Relaxed crystal structures

ZnAlPSe (R3m), relaxed in HSE06:
{"group": "R3m", "cell": {"a": 3.933, "c": 19.404}, "sites": [["Zn", "3a", 0, 0, 0], ["Al", "3a", 0, 0, 0.4911], ["P", "3a", 0, 0, 0.1213], ["Se", "3a", 0, 0, 0.6169]]}

MgZnTeSe (R3m), relaxed in HSE06:
{"group": "R3m", "cell": {"a": 4.292, "c": 20.962}, "sites": [["Mg", "3a", 0, 0, 0], ["Zn", "3a", 0, 0, 0.4882], ["Te", "3a", 0, 0, 0.8659], ["Se", "3a", 0, 0, 0.37]]}
